Relaxed structures from a DFT study of interstitial H near the interface of amorphous HfO2 on amorphous InGa3Zn2O8

They can include metastable forms and reference structures, such as a clean host or a free molecule. Learned potentials proposed many of the starting structures, and made any amorphous part.

A periodic cell (Ga30HHf40In10O160Zn20, net moment 1 μB), relaxed in r2SCAN:
261
Lattice="11 0 0 0 11 0 0 0 25.96" pbc="T T T"
Ga 0.864 4.836 0.202
O 0.631 1.324 0.376
Ga 1.822 9.331 0.547
O 4.284 10.979 0.637
O 4.521 5.71 0.686
O 0.597 7.979 0.756
O 10.266 5.812 0.949
O 3.473 8.445 0.886
Zn 4.768 1.873 1.017
In 9.739 2.46 1.127
O 7.673 9.959 1.296
Zn 7.284 0.842 1.744
O 1.841 5.491 1.675
O 7.176 5.868 1.717
Zn 7.08 7.971 1.806
In 9.77 9.827 1.834
O 1.018 10.338 1.909
Ga 1.399 1.282 2.132
O 6.242 2.603 2.123
Zn 5.747 4.554 2.134
Ga 4.503 9.769 2.087
O 3.152 2.018 2.172
Ga 0.512 6.762 2.262
O 9.055 7.792 2.3
O 0.582 3.033 2.377
O 9.319 0.863 2.466
Ga 8.892 5.6 2.54
In 3.47 6.761 2.463
O 8.876 3.721 2.57
Zn 2.646 3.83 2.71
O 5.234 8.074 2.841
O 5.756 0.05 2.981
O 1.707 7.857 3.131
O 4.25 4.906 3.362
O 3.323 10.162 3.447
O 10.591 5.796 3.556
Zn 4.039 0.992 3.719
Zn 7.567 2.818 3.66
Ga 1.486 9.658 3.726
Ga 0.178 4.072 3.897
O 1.173 0.754 4.04
O 10.313 9.647 3.974
O 8.169 6.068 4.277
In 10.088 0.801 4.516
In 9.073 7.955 4.488
Ga 6.745 10.657 4.472
O 1.914 4.277 4.554
Ga 5.454 7.887 4.705
O 7.11 8.889 4.659
O 8.012 1.005 4.919
O 3.468 6.904 4.859
O 10.24 2.974 5.033
O 6.57 3.583 5.066
Ga 3.483 5.056 5.169
O 3.682 1.983 5.259
Ga 7.213 5.195 5.543
O 1.623 9.325 5.584
O 5.888 6.439 5.713
O 5.879 0.247 5.981
In 1.904 1.249 6.02
Ga 2.764 8.032 6.119
Zn 5.064 2.901 6.174
O 4.58 8.699 6.329
O 10.828 0.343 6.548
O 9.743 7.917 6.453
Zn 0.023 9.332 6.686
Ga 7.471 1.119 6.771
Ga 10.447 3.411 6.807
O 4.082 4.533 6.846
Ga 4.745 10.384 7.114
O 1.069 2.681 7.309
O 7.936 5.198 7.265
O 10.537 5.167 7.278
O 3.04 0.027 7.397
Zn 5.664 7.244 7.41
O 6.324 2.337 7.569
O 9.101 2.322 7.578
Ga 9.128 6.622 7.61
O 2.042 7.449 7.708
O 8.334 10.768 7.785
Ga 9.954 0.638 8.223
O 7.413 7.655 8.233
Zn 0.941 5.893 8.258
O 5.79 10.411 8.614
In 7.701 3.62 8.676
O 0.39 9.859 8.662
Ga 4.219 4.672 8.778
Ga 7.459 9.432 8.85
O 4.56 6.662 8.885
Ga 2.205 10.355 8.903
Zn 1.77 2.671 9.02
O 3.78 2.87 9.142
Zn 5.49 1.521 9.165
O 10.213 6.922 9.203
Ga 2.863 7.405 9.441
O 6.02 4.623 9.616
O 2.376 5.48 9.592
O 3.475 9.191 9.571
O 1.97 0.792 9.987
Ga 10.725 8.71 10.003
O 9.931 1.039 10.067
O 7.191 2.056 10.086
O 8.954 9.36 10.135
In 6.35 6.654 10.175
O 8.877 4.172 10.459
O 6.437 8.842 10.487
O 1.35 7.87 10.591
Ga 9.571 5.889 10.664
Ga 4.878 9.895 10.67
O 4.881 0.715 10.792
O 1.139 3.163 10.767
Ga 8.31 0.926 11.004
Zn 0.513 0.482 11.167
In 3.36 2.02 11.175
O 8.169 6.875 11.196
Ga 1.858 4.837 11.394
Zn 7.221 3.476 11.549
O 3.554 4.051 11.679
O 10.996 5.361 11.68
Ga 7.963 8.812 11.683
O 5.117 6.7 11.871
O 0.106 9.643 11.855
In 10.277 3.145 11.984
O 7.695 10.689 12.219
O 4.511 9.378 12.387
O 8.363 2.1 12.505
Ga 4.767 5.074 12.501
Ga 1.161 8.088 12.479
O 2.122 6.375 12.808
O 2.881 1.001 12.932
O 0.041 1.328 12.877
O 6.229 4.095 13.001
Zn 5.699 8.079 13.188
O 1.329 3.802 13.331
O 10.611 7.464 13.407
O 7.596 8.271 13.383
Zn 10.367 10.418 13.456
Zn 3.473 10.261 13.624
O 9.725 4.214 13.776
Hf 0.246 5.565 13.84
Hf 7.442 0.823 14.066
Hf 1.653 2.043 14.067
O 2.135 8.653 14.062
O 4.28 5.26 14.344
Zn 8.952 7.529 14.514
O 5.774 2.016 14.717
Hf 3.184 6.938 14.678
O 8.908 10.677 14.737
O 4.925 7.956 14.973
Hf 5.654 3.999 15.053
O 0.444 10.655 15.082
O 8.542 2.149 15.315
O 1.659 5.7 15.335
O 6.125 10.614 15.297
O 3.155 2.558 15.474
O 3.279 10.643 15.519
O 7.253 5.06 15.594
O 10.058 5.982 15.593
Hf 9.08 4.138 15.741
O 0.568 2.052 15.781
Hf 9.973 0.831 16.09
Hf 4.636 0.987 16.107
O 7.966 7.914 16.136
Hf 1.592 9.441 16.127
Hf 6.172 8.848 16.416
O 2.718 7.654 16.602
O 0.007 8.11 16.726
O 10.961 4.082 16.957
Hf 0.685 6.204 17.043
Hf 1.876 2.984 17.13
O 5.399 3.914 17.064
O 10.054 10.38 17.521
O 5.956 1.185 17.648
O 5.486 7.154 17.551
O 8.448 4.253 17.68
Hf 9.137 8.477 17.734
Hf 6.833 5.583 17.803
O 3.49 1.832 17.867
O 9.534 1.821 17.874
O 7.469 9.652 17.942
O 2.148 10.096 17.884
O 2.174 4.818 17.994
O 4.94 9.682 17.95
Hf 3.69 8.047 18.429
O 1.04 1.83 18.587
O 8.241 6.814 18.651
Hf 5.26 2.808 18.828
Hf 10.095 3.631 18.814
O 10.764 5.741 18.858
O 1.666 7.498 18.99
Hf 6.383 10.888 19.216
Hf 10.041 0.415 19.253
Hf 2.628 0.487 19.29
O 6.088 4.718 19.45
O 10.133 8.403 19.548
O 3.841 6.415 19.665
O 6.888 2.068 19.856
Hf 1.786 5.602 19.906
O 4.573 0.927 20.005
O 3.246 9.393 20.098
O 0.75 10.759 20.141
O 8.35 10.781 20.125
O 8.866 4.518 20.173
O 0.697 3.906 20.326
O 4.099 3.439 20.404
Hf 9.478 6.485 20.401
O 9.778 2.099 20.475
Hf 0.977 8.75 20.508
O 6.147 9.786 21.009
O 2.264 1.592 21.143
Hf 7.703 3.299 21.208
Hf 4.731 5.29 21.177
O 0.414 6.764 21.252
O 8.04 7.638 21.275
Hf 0.468 2.324 21.545
O 2.657 5.552 21.745
Hf 8.148 9.569 21.797
Hf 4.351 9.026 21.872
O 10.287 9.451 21.925
Hf 4.033 2.008 21.975
O 6.62 4.811 21.994
O 5.302 7.156 21.986
O 2.277 8.412 22.161
H 6.326 0.989 22.255
O 9.119 5.641 22.396
O 6.188 1.926 22.47
O 4.189 10.963 22.506
O 4.274 3.905 22.895
Hf 7.244 6.627 22.914
O 8.589 2.837 22.986
O 0.397 3.492 23.131
Hf 1.616 6.726 23.073
O 0.386 0.936 23.233
O 7.274 8.632 23.493
O 8.667 10.732 23.469
Hf 10.668 10.129 23.746
Hf 9.597 4.425 23.932
O 0.294 8.168 23.943
O 3.114 1.698 23.994
O 4.3 8.92 24.005
O 5.809 5.936 24.431
O 3.121 6.344 24.37
Hf 7.131 2.198 24.501
O 0.305 5.773 24.515
O 6.076 0.28 24.647
Hf 3.898 10.854 24.553
Hf 1.221 2.182 24.665
O 8.53 6.421 24.674
Hf 4.139 4.466 24.796
O 1.908 10.255 24.927
Hf 7.49 9.927 25.141
O 8.029 3.893 25.182
Hf 4.644 7.436 25.349
O 5.405 2.966 25.39
O 2.318 3.818 25.444
Hf 10.185 7.346 25.407
O 10.66 3.486 25.531
O 9.599 9.39 25.501
Zn 7.17 5.495 25.825
O 8.216 1.25 25.878
O 6.327 8.328 25.936

A periodic cell (Ga30HHf40In10O160Zn20, charge -1), relaxed in r2SCAN:
261
Lattice="11 0 0 0 11 0 0 0 25.96" pbc="T T T"
Ga 0.883 4.842 0.201
O 0.692 1.357 0.366
Ga 1.817 9.398 0.567
O 4.261 10.997 0.642
O 4.532 5.761 0.701
O 10.343 5.886 0.894
O 0.356 8.254 0.88
O 3.429 8.469 0.867
Zn 4.817 1.874 1.056
In 9.782 2.453 1.114
O 7.833 9.944 1.267
O 1.855 5.573 1.639
Zn 7.38 0.848 1.744
O 7.187 5.883 1.713
Zn 7.098 7.994 1.794
In 9.875 9.776 1.886
O 1.141 10.435 1.954
Ga 1.453 1.339 2.148
O 6.299 2.625 2.119
Zn 5.772 4.562 2.144
Ga 4.522 9.796 2.092
O 3.203 2.061 2.194
Ga 0.513 6.819 2.257
O 0.628 3.088 2.353
O 9.018 7.754 2.384
O 9.385 0.862 2.45
O 8.915 3.762 2.531
In 3.489 6.786 2.474
Ga 8.884 5.65 2.597
Zn 2.677 3.873 2.715
O 5.253 8.097 2.817
O 5.824 0.06 2.926
O 1.736 7.913 3.09
O 4.276 4.933 3.365
O 10.616 5.822 3.533
O 3.406 10.175 3.512
Zn 4.087 1.023 3.743
Zn 7.62 2.849 3.66
Ga 1.553 9.706 3.754
Ga 0.195 4.1 3.89
O 10.357 9.654 3.993
O 1.213 0.807 4.067
O 8.209 6.054 4.347
In 10.121 0.816 4.529
O 1.93 4.319 4.542
In 9.059 7.984 4.543
Ga 6.767 10.686 4.461
Ga 5.448 7.916 4.705
O 7.102 8.912 4.673
O 8.04 1.028 4.914
O 3.469 6.93 4.852
O 10.243 3.008 5.021
O 6.597 3.588 5.071
Ga 3.505 5.078 5.176
O 3.706 2.043 5.256
Ga 7.206 5.202 5.585
O 1.637 9.337 5.597
O 5.885 6.46 5.709
O 5.884 0.282 5.961
In 1.928 1.325 6.04
Ga 2.771 8.043 6.135
Zn 5.091 2.93 6.191
O 4.581 8.718 6.34
O 9.737 7.962 6.497
O 10.853 0.385 6.569
Zn 0.035 9.368 6.699
Ga 7.49 1.15 6.767
Ga 10.433 3.449 6.802
O 4.101 4.563 6.855
Ga 4.75 10.414 7.098
O 1.081 2.771 7.302
O 7.904 5.221 7.317
O 10.511 5.211 7.262
O 3.048 0.069 7.402
Zn 5.655 7.263 7.414
O 6.335 2.35 7.588
O 9.108 2.354 7.598
Ga 9.112 6.646 7.632
O 2.029 7.464 7.712
O 8.341 10.799 7.8
Ga 9.964 0.664 8.243
O 7.401 7.679 8.246
Zn 0.924 5.907 8.253
O 5.791 10.427 8.603
In 7.694 3.631 8.721
O 0.383 9.885 8.678
Ga 4.213 4.689 8.787
O 4.549 6.682 8.897
Ga 7.451 9.457 8.853
Ga 2.2 10.391 8.901
Zn 1.74 2.7 9.03
O 3.764 2.887 9.136
Zn 5.505 1.504 9.165
O 10.194 6.935 9.227
Ga 2.846 7.426 9.441
O 5.998 4.628 9.648
O 2.356 5.501 9.591
O 3.459 9.213 9.572
O 1.963 0.822 9.998
Ga 10.708 8.729 10.01
O 9.938 1.063 10.1
O 7.181 2.063 10.121
In 6.347 6.662 10.172
O 8.932 9.392 10.155
O 8.84 4.181 10.526
O 6.409 8.848 10.499
O 1.337 7.891 10.6
Ga 9.547 5.899 10.685
Ga 4.854 9.896 10.683
O 4.873 0.713 10.791
O 1.112 3.197 10.775
Ga 8.306 0.914 11.004
In 3.379 2.06 11.147
Zn 0.526 0.511 11.203
O 8.156 6.902 11.217
Ga 1.838 4.879 11.386
Zn 7.213 3.46 11.625
O 3.518 4.082 11.689
O 10.98 5.392 11.693
Ga 7.931 8.827 11.697
O 5.171 6.653 11.906
O 0.093 9.662 11.861
In 10.292 3.134 12.014
O 7.638 10.701 12.22
O 4.455 9.36 12.393
O 8.392 2.072 12.526
Ga 4.792 5.03 12.526
Ga 1.143 8.106 12.484
O 2.092 6.397 12.804
O 2.936 1.081 12.927
O 0.104 1.338 12.95
O 6.093 3.873 13.081
Zn 5.674 8.074 13.18
O 1.275 3.824 13.351
O 10.599 7.484 13.437
O 7.57 8.293 13.407
Zn 10.351 10.447 13.451
Zn 3.413 10.296 13.592
O 9.645 4.247 13.752
Hf 0.2 5.566 13.842
Hf 7.433 0.85 14.055
Hf 1.76 2.113 14.11
O 2.12 8.671 14.064
O 4.24 5.271 14.328
Zn 8.974 7.606 14.509
Hf 3.151 6.936 14.654
O 8.868 10.695 14.724
O 5.744 1.879 14.881
O 4.919 7.909 14.969
O 0.323 10.521 15.126
Hf 5.361 3.834 15.158
O 6.162 10.487 15.241
O 8.565 2.148 15.315
O 1.628 5.723 15.315
O 3.207 2.835 15.487
O 3.105 10.781 15.456
O 7.079 4.933 15.616
O 10.028 5.931 15.613
Hf 8.931 4.154 15.694
O 0.705 1.925 15.825
Hf 9.988 0.826 16.074
Hf 1.568 9.418 16.145
Hf 4.753 0.634 16.248
O 8.02 7.846 16.164
Hf 6.205 8.752 16.36
O 2.712 7.656 16.588
O 10.984 8.066 16.785
O 10.994 4.022 16.967
Hf 0.638 6.14 17.024
Hf 1.923 2.96 17.169
O 5.322 3.977 17.174
O 4.814 9.801 17.549
O 10.005 10.373 17.524
O 5.502 7.201 17.605
O 6.092 1.195 17.682
O 8.453 4.278 17.685
Hf 6.813 5.565 17.817
Hf 9.123 8.463 17.786
O 3.549 1.771 17.87
O 9.599 1.829 17.86
O 2.139 10.05 17.918
O 2.19 4.826 17.979
O 7.407 9.593 17.988
Hf 3.689 8.093 18.39
O 1.1 1.726 18.631
O 8.24 6.792 18.693
Hf 5.311 2.788 18.845
Hf 10.089 3.63 18.824
O 10.771 5.74 18.874
O 1.703 7.525 19.026
Hf 10.221 0.447 19.217
Hf 2.743 0.445 19.327
Hf 6.573 10.993 19.288
O 6.153 4.708 19.494
O 3.878 6.423 19.641
O 10.116 8.401 19.605
O 7.002 2.085 19.848
Hf 1.833 5.619 19.882
O 4.718 0.917 19.99
O 3.456 9.422 20.032
O 8.497 10.815 20.119
O 8.908 4.481 20.247
O 0.85 10.726 20.224
O 0.785 3.897 20.273
O 4.212 3.424 20.449
Hf 9.484 6.437 20.429
O 9.926 2.073 20.451
Hf 0.953 8.719 20.528
O 6.252 9.745 20.936
O 2.43 1.568 21.129
Hf 4.781 5.319 21.174
Hf 7.653 3.281 21.303
O 0.43 6.729 21.271
O 8.066 7.619 21.295
Hf 0.633 2.306 21.482
O 2.712 5.549 21.713
Hf 8.213 9.546 21.724
Hf 4.44 9.043 21.843
Hf 4.246 2.015 22.026
O 6.671 4.905 22.024
O 5.349 7.186 22.01
O 10.361 9.369 22.015
O 2.347 8.397 22.077
O 6.259 2.152 22.525
O 9.143 5.675 22.479
O 4.283 10.957 22.505
O 8.754 2.724 22.936
O 4.286 3.979 22.926
Hf 1.697 6.709 23.05
Hf 7.272 6.675 22.972
H 8.926 0.905 23.068
O 0.517 3.479 23.09
O 0.445 0.953 23.208
O 8.745 10.972 23.314
O 7.362 8.791 23.455
Hf 9.711 4.333 23.844
Hf 10.916 10.086 23.776
O 3.198 1.698 23.999
O 0.557 8.168 24.04
O 4.298 8.919 23.993
O 3.16 6.362 24.376
Hf 7.045 2.246 24.452
O 0.322 5.762 24.452
O 5.846 6.003 24.473
Hf 3.969 10.852 24.546
Hf 1.305 2.182 24.65
O 6.075 0.314 24.666
O 8.491 6.652 24.739
Hf 4.165 4.512 24.817
O 1.897 10.299 24.907
O 8.037 3.969 24.998
O 9.613 9.423 25.229
Hf 7.538 10 25.163
Hf 10.242 7.345 25.346
O 5.415 3.009 25.432
O 2.344 3.84 25.443
Hf 4.658 7.474 25.378
O 10.688 3.494 25.513
O 8.22 1.258 25.817
Zn 7.257 5.508 25.827
O 6.296 8.477 25.941

A periodic cell (Ga30HHf40In10O160Zn20, charge +1), relaxed in r2SCAN:
261
Lattice="11 0 0 0 11 0 0 0 25.96" pbc="T T T"
O 6.187 8.498 0.038
Ga 0.874 4.884 0.159
O 0.668 1.362 0.402
Ga 1.782 9.418 0.596
O 4.5 5.747 0.737
O 4.143 10.98 0.703
O 10.323 5.951 0.879
O 0.21 8.378 0.865
O 3.362 8.434 0.887
Zn 4.794 1.853 1
In 9.782 2.459 1.125
O 7.897 9.904 1.173
O 1.801 5.579 1.647
Zn 7.363 0.8 1.675
O 7.16 5.872 1.728
Zn 7.086 7.977 1.76
In 9.851 9.788 1.939
O 1.136 10.446 2.006
O 6.224 2.615 2.139
Zn 5.691 4.561 2.066
Ga 4.498 9.761 2.088
Ga 1.448 1.34 2.16
O 3.192 2.067 2.206
Ga 0.439 6.831 2.239
O 0.607 3.062 2.401
O 8.976 7.743 2.446
O 9.352 0.864 2.482
O 8.893 3.757 2.547
In 3.438 6.772 2.461
Ga 8.839 5.644 2.623
Zn 2.633 3.877 2.71
O 5.216 8.074 2.831
O 5.859 0.014 2.886
O 1.671 7.924 3.058
O 4.238 4.922 3.374
O 10.581 5.809 3.532
Zn 7.544 2.873 3.611
O 3.428 10.158 3.551
Zn 4.084 1.026 3.711
Ga 1.571 9.707 3.769
Ga 0.17 4.101 3.905
O 10.278 9.663 4.044
O 1.194 0.78 4.108
O 8.19 6.029 4.385
In 10.095 0.82 4.538
Ga 6.744 10.652 4.45
O 1.901 4.313 4.566
In 9.014 7.967 4.569
Ga 5.404 7.88 4.702
O 7.055 8.882 4.704
O 3.431 6.924 4.839
O 8.018 0.969 4.932
O 10.238 2.987 5.035
O 6.597 3.542 5.1
Ga 3.484 5.07 5.17
O 3.688 2.006 5.255
Ga 7.173 5.171 5.594
O 1.609 9.298 5.599
O 5.837 6.417 5.702
O 5.836 0.256 5.931
In 1.918 1.299 6.045
Ga 2.747 8.014 6.146
Zn 5.059 2.905 6.188
O 4.557 8.681 6.345
O 9.726 7.922 6.503
O 10.829 0.354 6.58
Zn 0.009 9.34 6.697
Ga 7.435 1.102 6.754
Ga 10.425 3.417 6.811
O 4.072 4.535 6.847
Ga 4.731 10.38 7.09
O 1.059 2.712 7.316
O 7.901 5.192 7.31
O 10.508 5.168 7.289
O 3.026 0.023 7.386
Zn 5.644 7.226 7.41
O 6.305 2.313 7.575
O 9.082 2.325 7.573
Ga 9.102 6.613 7.642
O 2.028 7.411 7.715
O 8.31 10.758 7.764
Ga 9.913 0.643 8.214
O 7.389 7.648 8.22
Zn 0.914 5.87 8.288
O 5.782 10.409 8.579
In 7.677 3.594 8.692
O 0.393 9.814 8.664
Ga 4.195 4.654 8.79
Ga 7.437 9.422 8.841
O 4.54 6.645 8.885
Ga 2.195 10.337 8.894
Zn 1.755 2.662 9.031
O 3.761 2.851 9.137
Zn 5.461 1.508 9.172
O 10.195 6.896 9.226
Ga 2.847 7.381 9.451
O 5.995 4.607 9.606
O 2.362 5.45 9.599
O 3.462 9.171 9.555
O 1.94 0.773 9.968
O 9.909 1.01 10.046
Ga 10.712 8.686 10.013
O 7.167 2.032 10.09
O 8.933 9.338 10.117
In 6.32 6.634 10.18
O 8.859 4.15 10.454
O 6.412 8.83 10.47
O 1.341 7.833 10.598
Ga 9.551 5.862 10.691
Ga 4.848 9.869 10.68
O 4.835 0.688 10.778
O 1.133 3.136 10.775
Ga 8.3 0.913 11.009
Zn 0.489 0.437 11.148
In 3.316 1.989 11.197
O 8.142 6.858 11.18
Ga 1.85 4.803 11.417
Zn 7.219 3.455 11.555
O 3.55 4.016 11.68
O 10.973 5.312 11.695
Ga 7.941 8.801 11.674
O 0.076 9.593 11.848
O 5.079 6.671 11.864
In 10.269 3.126 12.012
O 7.676 10.67 12.207
O 4.49 9.343 12.387
O 8.353 2.084 12.501
Ga 4.748 5.046 12.52
Ga 1.14 8.034 12.488
O 10.992 1.28 12.835
O 2.109 6.315 12.81
O 2.827 0.936 12.926
O 6.251 4.115 12.992
Zn 5.689 8.046 13.177
O 1.302 3.724 13.339
O 10.592 7.4 13.408
O 7.588 8.244 13.373
Zn 10.365 10.388 13.46
Zn 3.444 10.209 13.632
O 9.717 4.169 13.817
Hf 0.248 5.508 13.868
Hf 7.418 0.796 14.074
Hf 1.582 1.946 14.089
O 2.107 8.604 14.056
O 4.295 5.221 14.366
Zn 8.936 7.472 14.507
O 5.736 2.01 14.708
Hf 3.185 6.909 14.69
O 8.91 10.652 14.726
Hf 5.726 3.998 15.05
O 4.93 7.918 14.961
O 0.505 10.725 15.053
O 8.484 2.114 15.333
O 6.116 10.595 15.252
O 1.669 5.661 15.354
O 3.06 2.438 15.496
O 3.282 10.567 15.53
O 7.325 5.037 15.614
O 10.081 5.924 15.62
O 0.444 2.124 15.77
Hf 9.13 4.066 15.805
Hf 9.947 0.811 16.095
Hf 4.609 0.955 16.1
O 7.982 7.868 16.137
Hf 1.57 9.431 16.152
Hf 6.188 8.837 16.386
O 2.728 7.655 16.589
O 0.005 8.074 16.724
O 5.412 3.938 17.049
O 10.967 4.074 17.048
Hf 1.844 2.941 17.148
Hf 0.685 6.166 17.062
O 5.512 7.164 17.545
O 10.124 10.35 17.497
O 5.965 1.193 17.594
O 8.453 4.237 17.738
Hf 9.145 8.463 17.732
Hf 6.864 5.589 17.802
O 3.504 1.831 17.887
O 9.542 1.804 17.876
O 4.946 9.697 17.88
O 7.496 9.664 17.872
O 2.134 10.056 17.913
O 2.201 4.782 17.994
Hf 3.727 8.045 18.401
O 1.056 1.734 18.583
O 8.274 6.811 18.666
Hf 5.288 2.807 18.794
Hf 10.07 3.613 18.895
O 10.776 5.731 18.908
O 1.688 7.465 18.959
Hf 10.107 0.392 19.241
Hf 6.414 10.906 19.169
Hf 2.686 0.465 19.317
O 6.127 4.719 19.447
O 3.872 6.413 19.644
O 10.138 8.429 19.582
O 6.925 2.059 19.795
Hf 1.812 5.567 19.886
O 4.639 0.9 19.981
O 3.281 9.376 20.076
O 8.374 10.761 20.062
O 0.784 10.738 20.22
O 0.756 3.864 20.316
O 8.903 4.505 20.308
O 4.199 3.413 20.428
Hf 9.485 6.48 20.444
Hf 1.029 8.715 20.442
O 9.874 2.048 20.453
O 6.134 9.693 20.864
O 2.38 1.558 21.148
Hf 4.77 5.3 21.158
Hf 7.608 3.253 21.256
O 0.436 6.771 21.257
O 7.995 7.6 21.264
Hf 0.572 2.256 21.521
O 2.698 5.54 21.71
Hf 8.105 9.544 21.694
Hf 4.386 9.027 21.853
Hf 4.22 1.992 21.992
O 6.651 4.878 22.005
O 5.28 7.157 22.024
O 2.283 8.424 22.125
O 10.187 9.481 22.061
O 6.25 2.085 22.522
O 9.158 5.778 22.542
O 4.286 10.948 22.532
H 7.258 0.614 22.739
O 8.716 2.823 22.901
O 4.274 3.941 22.905
Hf 1.679 6.696 23.035
Hf 7.229 6.66 22.963
O 0.517 3.476 23.106
O 8 0.118 23.166
O 0.415 0.962 23.248
O 7.185 8.712 23.423
Hf 0.019 10.047 23.746
Hf 9.708 4.334 23.814
O 3.177 1.7 24.024
O 4.249 8.917 24.015
O 0.59 8.154 24.069
Hf 7.127 2.259 24.45
O 3.122 6.325 24.385
O 0.289 5.785 24.452
O 5.801 5.982 24.49
Hf 3.953 10.863 24.569
Hf 1.286 2.192 24.675
Hf 4.163 4.471 24.784
O 8.397 6.77 24.796
O 6 0.353 24.851
O 1.898 10.309 24.944
O 8.038 4.015 24.99
O 9.536 9.518 24.971
Hf 7.433 9.932 25.064
Hf 10.189 7.38 25.303
O 5.446 3.026 25.437
Hf 4.592 7.448 25.367
O 10.677 3.522 25.529
O 2.335 3.843 25.463
Zn 7.236 5.526 25.829
O 8.244 1.359 25.885
